Relaxed crystal structures

KTe2O6 (R-3m), relaxed in r2SCAN:
{"group": "R-3m", "cell": {"a": 7.262, "c": 18.143}, "sites": [["K", "6c", 0, 0, 0.3778], ["Te", "3a", 0, 0, 0], ["Te", "9d", 0.5, 0, 0.5], ["O", "18h", -0.1396, 0.1396, 0.0639], ["O", "18h", 0.1316, -0.1316, 0.1844]]}

RbTe2O6 (R-3m), relaxed in r2SCAN:
{"group": "R-3m", "cell": {"a": 7.276, "c": 18.22}, "sites": [["Rb", "6c", 0, 0, 0.3783], ["Te", "3a", 0, 0, 0], ["Te", "9d", 0.5, 0, 0.5], ["O", "18h", -0.1385, 0.1385, 0.0644], ["O", "18h", 0.1311, -0.1311, 0.1847]]}

RbTe2O6 (C2/m), relaxed in r2SCAN:
{"group": "C2/m", "cell": {"a": 12.527, "b": 7.256, "c": 12.307, "beta": 108.03}, "sites": [["Rb", "4i", 0.5752, 0, 0.1814], ["Rb", "4i", 0.9418, 0, 0.3161], ["Te", "2a", 0, 0, 0], ["Te", "4e", 0.25, 0.25, 0], ["Te", "2d", 0.5, 0, 0.5], ["Te", "4f", 0.25, 0.25, 0.5], ["Te", "4i", 0.2395, 0, 0.2606], ["O", "4i", 0.0857, 0, 0.159], ["O", "8j", 0.2693, 0.2198, 0.1562], ["O", "4i", 0.2974, 0, 0.9859], ["O", "8j", 0.0885, 0.1898, 0.9602], ["O", "8j", 0.1696, 0.1901, 0.3445], ["O", "4i", 0.4855, 0, 0.349], ["O", "4i", 0.2397, 0, 0.5535], ["O", "8j", 0.386, 0.204, 0.4658]]}

TlTe2O6 (C2/m), relaxed in r2SCAN:
{"group": "C2/m", "cell": {"a": 12.5, "b": 7.247, "c": 12.307, "beta": 108.08}, "sites": [["Tl", "4i", 0.5754, 0, 0.1974], ["Tl", "4i", 0.9445, 0, 0.3154], ["Te", "2a", 0, 0, 0], ["Te", "4e", 0.25, 0.25, 0], ["Te", "2d", 0.5, 0, 0.5], ["Te", "4f", 0.25, 0.25, 0.5], ["Te", "4i", 0.2403, 0, 0.2585], ["O", "4i", 0.0856, 0, 0.1594], ["O", "8j", 0.2726, 0.2122, 0.1569], ["O", "4i", 0.2935, 0, 0.98], ["O", "8j", 0.089, 0.1897, 0.961], ["O", "8j", 0.1678, 0.1918, 0.3451], ["O", "4i", 0.4873, 0, 0.3483], ["O", "4i", 0.2397, 0, 0.5536], ["O", "8j", 0.3858, 0.2023, 0.4641]]}

KTe2O6 (C2/m), relaxed in r2SCAN:
{"group": "C2/m", "cell": {"a": 12.407, "b": 7.253, "c": 12.112, "beta": 106.85}, "sites": [["K", "4i", 0.5907, 0, 0.1918], ["K", "4i", 0.9428, 0, 0.3137], ["Te", "2a", 0, 0, 0], ["Te", "4e", 0.25, 0.25, 0], ["Te", "2d", 0.5, 0, 0.5], ["Te", "4f", 0.25, 0.25, 0.5], ["Te", "4i", 0.238, 0, 0.2601], ["O", "4i", 0.0844, 0, 0.1598], ["O", "8j", 0.2613, 0.2351, 0.1573], ["O", "4i", 0.3028, 0, 0.9984], ["O", "8j", 0.0885, 0.1884, 0.9569], ["O", "8j", 0.1664, 0.1879, 0.3452], ["O", "4i", 0.4956, 0, 0.3495], ["O", "4i", 0.2403, 0, 0.5561], ["O", "8j", 0.3845, 0.203, 0.4585]]}

Bi2WO6 (C2/c), relaxed in r2SCAN:
{"group": "C2/c", "cell": {"a": 17.178, "b": 11.607, "c": 5.604, "beta": 107.21}, "sites": [["Bi", "4e", 0, 0.111, 0.25], ["Bi", "4e", 0, 0.6513, 0.25], ["Bi", "8f", 0.162, 0.1152, 0.9385], ["W", "8f", 0.1648, 0.3717, 0.4112], ["O", "8f", 0.0933, -0.0184, 0.0931], ["O", "8f", 0.0602, 0.2156, -0.0007], ["O", "8f", 0.1073, 0.284, 0.5705], ["O", "8f", 0.0938, 0.4604, 0.1957], ["O", "8f", 0.219, 0.2884, 0.246], ["O", "8f", 0.2412, 0.455, 0.631]]}

Nd2MoO6 (C2/c), relaxed in r2SCAN:
{"group": "C2/c", "cell": {"a": 17.003, "b": 11.435, "c": 5.541, "beta": 110.21}, "sites": [["Nd", "4e", 0, 0.1109, 0.25], ["Nd", "4e", 0, 0.6325, 0.25], ["Nd", "8f", 0.1716, 0.1167, 0.9609], ["Mo", "8f", 0.1532, 0.3567, 0.3668], ["O", "8f", 0.0927, -0.0162, 0.1062], ["O", "8f", 0.0753, 0.2392, 0.0653], ["O", "8f", 0.1066, 0.2796, 0.5706], ["O", "8f", 0.0812, 0.4643, 0.1816], ["O", "8f", 0.2273, 0.2989, 0.2249], ["O", "8f", 0.2306, 0.4446, 0.5992]]}

RbTe2O6 (C2/m), relaxed in r2SCAN:
{"group": "C2/m", "cell": {"a": 12.56, "b": 7.266, "c": 17.775, "beta": 91.09}, "sites": [["Rb", "4i", 0.3221, 0, 0.2903], ["Rb", "4i", 0.9972, 0, 0.38], ["Rb", "4i", 0.3381, 0, 0.0445], ["Te", "4i", 0.8341, 0, 0.1692], ["Te", "8j", 0.5854, 0.2496, 0.1717], ["Te", "2d", 0.5, 0, 0.5], ["Te", "4f", 0.25, 0.25, 0.5], ["Te", "4i", 0.6822, 0, 0.3429], ["Te", "2a", 0, 0, 0], ["O", "4i", 0.8025, 0, 0.275], ["O", "8j", 0.6124, 0.2126, 0.2746], ["O", "4i", 0.5342, 0, 0.1554], ["O", "4i", 0.1348, 0, 0.1844], ["O", "8j", 0.7335, 0.1944, 0.1475], ["O", "8j", 0.9366, 0.1917, 0.1933], ["O", "4i", 0.8637, 0, 0.065], ["O", "8j", 0.0633, 0.2122, 0.0668], ["O", "8j", 0.7798, 0.1913, 0.3974], ["O", "4i", 0.4665, 0, 0.4005], ["O", "4i", 0.7782, 0, 0.5347], ["O", "8j", 0.6031, 0.2038, 0.4778]]}

RbTe2O6 (Fd-3m), relaxed in r2SCAN:
{"group": "Fd-3m", "origin": 2, "cell": {"a": 10.383}, "sites": [["Rb", "8a", 0.125, 0.125, 0.125], ["Te", "16d", 0.5, 0.5, 0.5], ["O", "48f", 0.4317, 0.125, 0.125]]}

RbTe2O6 (P63mc), relaxed in r2SCAN:
{"group": "P6_3mc", "cell": {"a": 7.24, "c": 11.721}, "sites": [["Rb", "2b", "2/3", "1/3", 0.153], ["Rb", "2b", "1/3", "2/3", 0.2985], ["Te", "2a", 0, 0, 0.2333], ["Te", "6c", 0.1678, -0.1678, -0.0158], ["O", "6c", 0.1336, -0.1336, 0.1477], ["O", "6c", 0.1848, -0.1848, 0.8292], ["O", "6c", -0.1347, 0.1347, 0.9704], ["O", "6c", 0.4611, -0.4611, 0.0236]]}
